Relaxed structures from a DFT study of these cases:
- Al vacancy in Al3Sc (Pm-3m)
- Sc vacancy in Al3Sc (Pm-3m)
- interstitial Al in Al3Sc (Pm-3m)
- interstitial Sc in Al3Sc (Pm-3m)
- Sc on Al's site in Al3Sc (Pm-3m)
- Al on Sc's site in Al3Sc (Pm-3m)

They can include metastable forms and reference structures, such as a clean host or a free molecule. Learned potentials proposed many of the starting structures, and made any amorphous part.

A periodic cell (Al161Sc54), relaxed in r2SCAN:
215
Lattice="12.2612 0 12.2612 0 12.2612 12.2612 -12.2612 0 12.2612" pbc="T T T"
Sc 0 4.093 4.093
Al -2.045 0.001 6.126
Al 2.045 0.001 6.126
Al -4.074 2.044 6.123
Al 0 2.044 6.096
Al 4.074 2.044 6.123
Al 0 6.135 6.135
Sc -8.174 0 8.173
Sc -4.088 0 8.175
Sc 0 0.005 8.164
Sc 4.088 0 8.175
Sc 8.174 0 8.173
Al -6.131 2.044 8.174
Al -2.044 2.044 8.171
Al 2.044 2.044 8.171
Al 6.131 2.044 8.174
Sc -4.088 4.087 8.175
Sc 0 4.082 8.164
Sc 4.088 4.087 8.175
Al -2.043 6.13 8.174
Al 2.043 6.13 8.174
Sc 0 8.174 8.174
Al -10.216 0.001 10.222
Al -6.131 0.002 10.22
Al -2.041 0 10.216
Al 2.041 0 10.216
Al 6.131 0.002 10.22
Al 10.216 0.001 10.222
Al -4.082 2.044 10.217
Al 0 2.044 10.213
Al 4.082 2.044 10.217
Al -6.131 4.085 10.22
Al -2.041 4.087 10.216
Al 2.041 4.087 10.216
Al 6.131 4.085 10.22
Al -4.086 6.131 10.218
Al 0 6.13 10.218
Al 4.086 6.131 10.218
Al -2.043 8.174 10.218
Al 2.043 8.174 10.218
Al 0 10.213 10.213
Sc -8.17 0.003 12.264
Sc -4.083 -0.001 12.26
Sc 0 -0.001 12.261
Sc 4.083 -0.001 12.26
Sc 8.17 0.003 12.264
Al -10.231 2.044 12.288
Al -6.124 2.044 12.262
Al -2.042 2.044 12.261
Al 2.042 2.044 12.261
Al 6.124 2.044 12.262
Al 10.231 2.044 12.288
Sc -8.17 4.084 12.264
Sc -4.083 4.088 12.26
Sc 0 4.088 12.261
Sc 4.083 4.088 12.26
Sc 8.17 4.084 12.264
Al -6.131 6.128 12.263
Al -2.041 6.132 12.261
Al 2.041 6.132 12.261
Al 6.131 6.128 12.263
Sc -4.088 8.173 12.262
Sc 0 8.184 12.266
Sc 4.088 8.173 12.262
Sc 0 12.255 12.255
Al -10.231 0.026 14.305
Al -6.124 0.001 14.305
Al -2.042 0 14.305
Al 2.042 0 14.305
Al 6.124 0.001 14.305
Al 10.231 0.026 14.305
Al -8.146 2.044 14.305
Al -4.084 2.044 14.305
Al 0 2.044 14.305
Al 4.084 2.044 14.305
Al 8.146 2.044 14.305
Al -10.231 4.061 14.305
Al -6.124 4.086 14.305
Al -2.042 4.087 14.305
Al 2.042 4.087 14.305
Al 6.124 4.086 14.305
Al 10.231 4.061 14.305
Al -4.082 6.131 14.305
Al 0 6.135 14.305
Al 4.082 6.131 14.305
Al -6.131 8.174 14.305
Al -2.044 8.177 14.305
Al 2.044 8.177 14.305
Al 6.131 8.174 14.305
Al -4.074 10.225 14.305
Al 4.074 10.225 14.305
Al 0 10.252 14.305
Sc -8.17 0.003 16.345
Sc -4.083 -0.001 16.349
Sc 0 -0.001 16.349
Sc 4.083 -0.001 16.349
Sc 8.17 0.003 16.345
Al -10.231 2.044 16.322
Al -6.124 2.044 16.347
Al -2.042 2.044 16.349
Al 2.042 2.044 16.349
Al 6.124 2.044 16.347
Al 10.231 2.044 16.322
Sc -8.17 4.084 16.345
Sc -4.083 4.088 16.349
Sc 0 4.088 16.349
Sc 4.083 4.088 16.349
Sc 8.17 4.084 16.345
Al -10.216 6.126 16.347
Al -6.131 6.128 16.346
Al -2.041 6.132 16.348
Al 2.041 6.132 16.348
Al 6.131 6.128 16.346
Al 10.216 6.126 16.347
Sc -8.174 8.175 16.348
Sc -4.088 8.173 16.348
Sc 0 8.184 16.343
Sc 4.088 8.173 16.348
Sc 8.174 8.175 16.348
Al -2.045 10.222 16.347
Al 2.045 10.222 16.347
Sc 0 12.255 16.354
Al -6.131 0.002 18.39
Al -2.041 0 18.393
Al 2.041 0 18.393
Al 6.131 0.002 18.39
Al -4.082 2.044 18.392
Al 0 2.044 18.396
Al 4.082 2.044 18.392
Al -10.216 4.086 18.388
Al -6.131 4.085 18.39
Al -2.041 4.087 18.393
Al 2.041 4.087 18.393
Al 6.131 4.085 18.39
Al 10.216 4.086 18.388
Al -8.173 6.129 18.39
Al -4.086 6.131 18.392
Al 0 6.13 18.391
Al 4.086 6.131 18.392
Al 8.173 6.129 18.39
Al -10.219 8.174 18.391
Al -6.131 8.174 18.392
Al -2.043 8.174 18.391
Al 2.043 8.174 18.391
Al 6.131 8.174 18.392
Al 10.219 8.174 18.391
Al -8.175 10.218 18.392
Al -4.088 10.219 18.39
Al 0 10.213 18.396
Al 4.088 10.219 18.39
Al 8.175 10.218 18.392
Sc 0 0.005 20.446
Al -2.044 2.044 20.438
Al 2.044 2.044 20.438
Sc -4.088 4.087 20.434
Sc 0 4.082 20.446
Sc 4.088 4.087 20.434
Al -6.131 6.13 20.435
Al -2.043 6.13 20.436
Al 2.043 6.13 20.436
Al 6.131 6.13 20.435
Sc -8.173 8.174 20.435
Sc -4.088 8.174 20.435
Sc 0 8.174 20.435
Sc 4.088 8.174 20.435
Sc 8.173 8.174 20.435
Al -10.219 10.218 20.436
Al -6.131 10.218 20.435
Al -2.043 10.218 20.435
Al 2.043 10.218 20.435
Al 6.131 10.218 20.435
Al 10.219 10.218 20.436
Al -4.074 2.044 22.486
Al 0 2.044 22.513
Al 4.074 2.044 22.486
Al -2.045 4.086 22.483
Al 2.045 4.086 22.483
Al -4.088 6.129 22.481
Al 0 6.135 22.475
Al 4.088 6.129 22.481
Al -6.131 8.174 22.479
Al -2.043 8.174 22.479
Al 2.043 8.174 22.479
Al 6.131 8.174 22.479
Al -8.173 10.219 22.481
Al -4.086 10.218 22.479
Al 0 10.218 22.479
Al 4.086 10.218 22.479
Al 8.173 10.219 22.481
Sc 0 4.093 24.517
Al -2.045 6.126 24.523
Al 2.045 6.126 24.523
Sc -4.088 8.175 24.523
Sc 0 8.164 24.527
Sc 4.088 8.175 24.523
Al -10.216 10.222 24.523
Al -6.131 10.22 24.524
Al -2.041 10.216 24.523
Al 2.041 10.216 24.523
Al 6.131 10.22 24.524
Al 10.216 10.222 24.523
Al -4.074 6.123 26.566
Al 0 6.096 26.566
Al 4.074 6.123 26.566
Al -2.044 8.171 26.566
Al 2.044 8.171 26.566
Al -4.082 10.217 26.566
Al 0 10.213 26.566
Al 4.082 10.217 26.566
Sc 0 8.164 28.605
Al -6.131 10.22 28.608
Al -2.041 10.216 28.609
Al 2.041 10.216 28.609
Al 6.131 10.22 28.608
Al 0 10.218 30.653

A periodic cell (Al161Sc55), relaxed in r2SCAN:
216
Lattice="12.2612 0 12.2612 0 12.2612 12.2612 -12.2612 0 12.2612" pbc="T T T"
Sc 0 2.044 2.044
Al -2.047 2.044 4.109
Al 2.047 2.044 4.109
Sc 0 4.147 4.147
Al -6.134 -0.001 6.132
Al 6.134 -0.001 6.132
Al -4.088 2.044 6.133
Al 0 2.044 6.125
Al 4.088 2.044 6.133
Al 0 6.148 6.148
Sc -8.172 -0.001 8.171
Sc -4.089 -0.001 8.177
Sc 0 0.003 8.171
Sc 4.089 -0.001 8.177
Sc 8.172 -0.001 8.171
Al -6.131 2.044 8.174
Al -2.048 2.044 8.18
Al 2.048 2.044 8.18
Al 6.131 2.044 8.174
Sc -4.089 4.088 8.177
Sc 0 4.084 8.171
Sc 4.089 4.088 8.177
Al -2.045 6.132 8.179
Al 2.045 6.132 8.179
Sc 0 8.174 8.174
Al -6.127 -0.001 10.216
Al -2.043 0 10.219
Al 2.043 0 10.219
Al 6.127 -0.001 10.216
Al -8.173 2.044 10.215
Al -4.084 2.044 10.219
Al 0 2.044 10.218
Al 4.084 2.044 10.219
Al 8.173 2.044 10.215
Al -6.127 4.088 10.216
Al -2.043 4.087 10.219
Al 2.043 4.087 10.219
Al 6.127 4.088 10.216
Al -4.086 6.131 10.218
Al 0 6.129 10.219
Al 4.086 6.131 10.218
Al -2.045 8.169 10.216
Al 2.045 8.169 10.216
Al 0 10.2 10.2
Sc 0 12.202 12.202
Sc -4.086 0 12.261
Sc 0 0 12.261
Sc 4.086 0 12.261
Al -6.126 2.044 12.261
Al -2.042 2.044 12.263
Al 2.042 2.044 12.263
Al 6.126 2.044 12.261
Sc -8.161 4.092 12.256
Sc -4.086 4.088 12.261
Sc 0 4.087 12.261
Sc 4.086 4.088 12.261
Sc 8.161 4.092 12.256
Al -6.127 6.132 12.261
Al -2.043 6.13 12.261
Al 2.043 6.13 12.261
Al 6.127 6.132 12.261
Sc -4.089 8.171 12.26
Sc 0 8.177 12.264
Sc 4.089 8.171 12.26
Al -6.126 0 14.305
Al -2.042 0.001 14.305
Al 2.042 0.001 14.305
Al 6.126 0 14.305
Al -8.185 2.044 14.305
Al -4.084 2.044 14.305
Al 0 2.044 14.305
Al 4.084 2.044 14.305
Al 8.185 2.044 14.305
Al -6.126 4.087 14.305
Al -2.042 4.086 14.305
Al 2.042 4.086 14.305
Al 6.126 4.087 14.305
Al -8.173 6.133 14.305
Al -4.084 6.129 14.305
Al 0 6.13 14.305
Al 4.084 6.129 14.305
Al 8.173 6.133 14.305
Al -6.131 8.174 14.305
Al -2.048 8.168 14.305
Al 2.048 8.168 14.305
Al 6.131 8.174 14.305
Al -4.088 10.215 14.305
Al 0 10.223 14.305
Al 4.088 10.215 14.305
Al -2.047 12.239 14.305
Al 2.047 12.239 14.305
Sc -4.086 0 16.349
Sc 0 0 16.348
Sc 4.086 0 16.349
Al -6.126 2.044 16.348
Al -2.042 2.044 16.347
Al 2.042 2.044 16.347
Al 6.126 2.044 16.348
Sc -4.086 4.088 16.349
Sc 0 4.087 16.349
Sc 4.086 4.088 16.349
Al -6.127 6.132 16.349
Al -2.043 6.13 16.349
Al 2.043 6.13 16.349
Al 6.127 6.132 16.349
Sc -8.172 8.177 16.349
Sc -4.089 8.171 16.349
Sc 0 8.177 16.345
Sc 4.089 8.171 16.349
Sc 8.172 8.177 16.349
Al -6.134 10.216 16.349
Al 6.134 10.216 16.349
Sc -8.161 4.092 16.354
Sc 8.161 4.092 16.354
Al -10.204 6.141 16.351
Al 10.204 6.141 16.351
Al -2.057 10.207 16.351
Al 2.057 10.207 16.351
Sc 0 12.202 16.408
Al -2.043 0 18.391
Al 2.043 0 18.391
Al -4.084 2.044 18.39
Al 0 2.044 18.392
Al 4.084 2.044 18.39
Al -10.204 4.09 18.403
Al -6.127 4.088 18.393
Al -2.043 4.087 18.391
Al 2.043 4.087 18.391
Al 6.127 4.088 18.393
Al 10.204 4.09 18.403
Al -8.168 6.134 18.395
Al -4.086 6.131 18.392
Al 0 6.129 18.39
Al 4.086 6.131 18.392
Al 8.168 6.134 18.395
Al -6.131 8.174 18.393
Al -2.045 8.169 18.393
Al 2.045 8.169 18.393
Al 6.131 8.174 18.393
Al -8.175 10.218 18.392
Al -4.093 10.215 18.395
Al 0 10.2 18.409
Al 4.093 10.215 18.395
Al 8.175 10.218 18.392
Al -2.057 12.259 18.403
Al 2.057 12.259 18.403
Sc 0 0.003 20.438
Al -2.048 2.044 20.43
Al 2.048 2.044 20.43
Sc -4.089 4.088 20.432
Sc 0 4.084 20.438
Sc 4.089 4.088 20.432
Al -6.131 6.132 20.435
Al -2.045 6.132 20.43
Al 2.045 6.132 20.43
Al 6.131 6.132 20.435
Sc -8.173 8.174 20.435
Sc -4.088 8.174 20.435
Sc 0 8.174 20.435
Sc 4.088 8.174 20.435
Sc 8.173 8.174 20.435
Al -6.131 10.216 20.435
Al -2.045 10.216 20.441
Al 2.045 10.216 20.441
Al 6.131 10.216 20.435
Al 0 2.044 22.484
Al -2.057 4.09 22.468
Al 2.057 4.09 22.468
Al -4.093 6.134 22.476
Al 0 6.148 22.461
Al 4.093 6.134 22.476
Al -6.131 8.174 22.478
Al -2.045 8.179 22.477
Al 2.045 8.179 22.477
Al 6.131 8.174 22.478
Al -8.168 10.215 22.476
Al -4.086 10.218 22.479
Al 0 10.219 22.481
Al 4.086 10.218 22.479
Al 8.168 10.215 22.476
Al -10.204 12.259 22.468
Al 10.204 12.259 22.468
Al -2.047 2.044 24.501
Al 2.047 2.044 24.501
Sc 0 4.147 24.463
Al -2.057 6.141 24.52
Al 2.057 6.141 24.52
Sc -4.089 8.177 24.522
Sc 0 8.171 24.525
Sc 4.089 8.177 24.522
Al -10.204 10.207 24.52
Al -6.127 10.216 24.522
Al -2.043 10.219 24.522
Al 2.043 10.219 24.522
Al 6.127 10.216 24.522
Al 10.204 10.207 24.52
Sc -8.161 12.256 24.517
Sc 8.161 12.256 24.517
Al -2.047 4.109 26.566
Al 2.047 4.109 26.566
Al 0 6.125 26.566
Al -2.048 8.18 26.566
Al 2.048 8.18 26.566
Al -4.084 10.219 26.566
Al 0 10.218 26.566
Al 4.084 10.219 26.566
Sc 0 8.171 28.607
Al -2.043 10.219 28.61
Al 2.043 10.219 28.61
Sc -8.161 12.256 28.615
Sc 8.161 12.256 28.615
Al -2.045 8.179 30.655
Al 2.045 8.179 30.655
Al 0 10.219 30.651
Al -2.045 10.216 32.691
Al 2.045 10.216 32.691

A periodic cell (Al163Sc53), relaxed in r2SCAN:
216
Lattice="12.2612 0 12.2612 0 12.2612 12.2612 -12.2612 0 12.2612" pbc="T T T"
Al 0 0 0
Al -2.011 0 2.011
Al 2.011 0 2.011
Al 0 2.011 2.011
Sc -4.088 0 4.088
Sc 0 0 4.112
Sc 4.088 0 4.088
Al -2.036 2.036 4.083
Al 2.036 2.036 4.083
Sc 0 4.088 4.088
Al -6.131 0 6.131
Al -2.047 0 6.13
Al 2.047 0 6.13
Al 6.131 0 6.131
Al -4.086 2.044 6.13
Al 0 2.047 6.13
Al 4.086 2.044 6.13
Al -2.044 4.086 6.13
Al 2.044 4.086 6.13
Al 0 6.131 6.131
Sc -8.173 0 8.173
Sc -4.087 0 8.174
Sc 0 0 8.169
Sc 4.087 0 8.174
Sc 8.173 0 8.173
Al -6.131 2.044 8.175
Al -2.044 2.044 8.174
Al 2.044 2.044 8.174
Al 6.131 2.044 8.175
Sc -4.087 4.087 8.174
Sc 0 4.087 8.174
Sc 4.087 4.087 8.174
Al -2.044 6.131 8.175
Al 2.044 6.131 8.175
Sc 0 8.173 8.173
Al -6.131 0 10.215
Al -2.044 0 10.218
Al 2.044 0 10.218
Al 6.131 0 10.215
Al -8.178 2.036 10.225
Al -4.087 2.044 10.217
Al 0 2.044 10.218
Al 4.087 2.044 10.217
Al 8.178 2.036 10.225
Al -6.131 4.086 10.217
Al -2.044 4.087 10.217
Al 2.044 4.087 10.217
Al 6.131 4.086 10.217
Al -4.086 6.131 10.217
Al 0 6.131 10.215
Al 4.086 6.131 10.217
Al -2.036 8.178 10.225
Al 2.036 8.178 10.225
Al -10.251 0 10.251
Al 10.251 0 10.251
Al 0 10.251 10.251
Sc -8.15 0 12.261
Sc -4.092 0 12.261
Sc 0 0 12.261
Sc 4.092 0 12.261
Sc 8.15 0 12.261
Al -10.251 2.011 12.261
Al -6.131 2.047 12.261
Al -2.044 2.044 12.261
Al 2.044 2.044 12.261
Al 6.131 2.047 12.261
Al 10.251 2.011 12.261
Sc -8.173 4.088 12.261
Sc -4.087 4.087 12.261
Sc 0 4.092 12.261
Sc 4.087 4.087 12.261
Sc 8.173 4.088 12.261
Al -6.131 6.131 12.261
Al -2.047 6.131 12.261
Al 2.047 6.131 12.261
Al 6.131 6.131 12.261
Sc 0 8.15 12.261
Sc -4.088 8.173 12.261
Sc 4.088 8.173 12.261
Al -2.011 10.251 12.261
Al 2.011 10.251 12.261
Al -6.131 0 14.308
Al -2.044 0 14.305
Al 2.044 0 14.305
Al 6.131 0 14.308
Al -8.178 2.036 14.297
Al -4.087 2.044 14.306
Al 0 2.044 14.305
Al 4.087 2.044 14.306
Al 8.178 2.036 14.297
Al -6.131 4.086 14.305
Al -2.044 4.087 14.306
Al 2.044 4.087 14.306
Al 6.131 4.086 14.305
Al -8.175 6.13 14.305
Al -4.086 6.131 14.305
Al 0 6.131 14.308
Al 4.086 6.131 14.305
Al 8.175 6.13 14.305
Al -6.13 8.175 14.305
Al -2.036 8.178 14.297
Al 2.036 8.178 14.297
Al 6.13 8.175 14.305
Al 0 10.251 14.272
Sc -4.087 0 16.348
Sc 4.087 0 16.348
Al -6.131 2.044 16.348
Al -2.044 2.044 16.348
Al 2.044 2.044 16.348
Al 6.131 2.044 16.348
Sc -8.182 4.08 16.341
Sc -4.087 4.087 16.349
Sc 0 4.087 16.348
Sc 4.087 4.087 16.349
Sc 8.182 4.08 16.341
Al -10.217 6.13 16.348
Al -6.131 6.131 16.346
Al -2.044 6.131 16.348
Al 2.044 6.131 16.348
Al 6.131 6.131 16.346
Al 10.217 6.13 16.348
Sc -8.174 8.174 16.349
Sc -4.08 8.182 16.341
Sc 0 8.173 16.349
Sc 4.08 8.182 16.341
Sc 8.174 8.174 16.349
Al -6.13 10.217 16.348
Al -2.036 10.225 16.344
Al 2.036 10.225 16.344
Al 6.13 10.217 16.348
Sc 0 0 16.354
Al -2.047 0 18.392
Al 2.047 0 18.392
Al -4.086 2.044 18.392
Al 0 2.047 18.392
Al 4.086 2.044 18.392
Al -6.131 4.085 18.392
Al -2.044 4.086 18.392
Al 2.044 4.086 18.392
Al 6.131 4.085 18.392
Al -8.177 6.131 18.392
Al -4.085 6.131 18.392
Al 0 6.131 18.392
Al 4.085 6.131 18.392
Al 8.177 6.131 18.392
Al -10.217 8.175 18.392
Al -6.131 8.177 18.392
Al -2.044 8.175 18.392
Al 2.044 8.175 18.392
Al 6.131 8.177 18.392
Al 10.217 8.175 18.392
Al -8.175 10.217 18.392
Al -4.086 10.217 18.392
Al 0 10.215 18.391
Al 4.086 10.217 18.392
Al 8.175 10.217 18.392
Sc 0 0 20.411
Al -2.036 2.036 20.439
Al 2.036 2.036 20.439
Sc -4.08 4.08 20.443
Sc 0 4.088 20.434
Sc 4.08 4.08 20.443
Al -6.131 6.131 20.438
Al -2.044 6.13 20.436
Al 2.044 6.13 20.436
Al 6.131 6.131 20.438
Sc -8.182 8.182 20.443
Sc -4.087 8.174 20.435
Sc 0 8.174 20.435
Sc 4.087 8.174 20.435
Sc 8.182 8.182 20.443
Al -6.131 10.217 20.436
Al -2.044 10.217 20.436
Al 2.044 10.217 20.436
Al 6.131 10.217 20.436
Al 0 2.011 22.512
Al -2.036 4.083 22.487
Al 2.036 4.083 22.487
Al -4.086 6.13 22.479
Al 0 6.13 22.476
Al 4.086 6.13 22.479
Al -6.131 8.175 22.479
Al -2.044 8.174 22.478
Al 2.044 8.174 22.478
Al 6.131 8.175 22.479
Al -8.178 10.225 22.487
Al -4.087 10.217 22.478
Al 0 10.218 22.479
Al 4.087 10.217 22.478
Al 8.178 10.225 22.487
Sc 0 4.112 24.522
Al -2.047 6.13 24.522
Al 2.047 6.13 24.522
Sc -4.087 8.174 24.522
Sc 0 8.169 24.522
Sc 4.087 8.174 24.522
Al -6.131 10.215 24.522
Al -2.044 10.218 24.522
Al 2.044 10.218 24.522
Al 6.131 10.215 24.522
Al -2.036 4.083 26.558
Al 2.036 4.083 26.558
Al 0 6.13 26.569
Al -2.044 8.174 26.567
Al 2.044 8.174 26.567
Al -8.178 10.225 26.558
Al -4.087 10.217 26.567
Al 0 10.218 26.566
Al 4.087 10.217 26.567
Al 8.178 10.225 26.558
Sc 0 8.174 28.609
Al -2.044 10.217 28.609
Al 2.044 10.217 28.609
Al 0 10.215 30.654
Al -2.036 10.225 32.701
Al 2.036 10.225 32.701
